Relaxed crystal structures

K2ZnSiSe4 (I-42m), relaxed in r2SCAN+rVV10:
{"group": "I-42m", "cell": {"a": 7.926, "c": 6.417}, "sites": [["K", "4c", 0, 0.5, 0], ["Zn", "2a", 0, 0, 0], ["Si", "2b", 0, 0, 0.5], ["Se", "8i", 0.1586, 0.1586, 0.2727]]}

Rb2ZnSiSe4 (I-42m), relaxed in r2SCAN+rVV10:
{"group": "I-42m", "cell": {"a": 8.183, "c": 6.503}, "sites": [["Rb", "4c", 0, 0.5, 0], ["Zn", "2a", 0, 0, 0], ["Si", "2b", 0, 0, 0.5], ["Se", "8i", 0.1526, 0.1526, 0.2728]]}
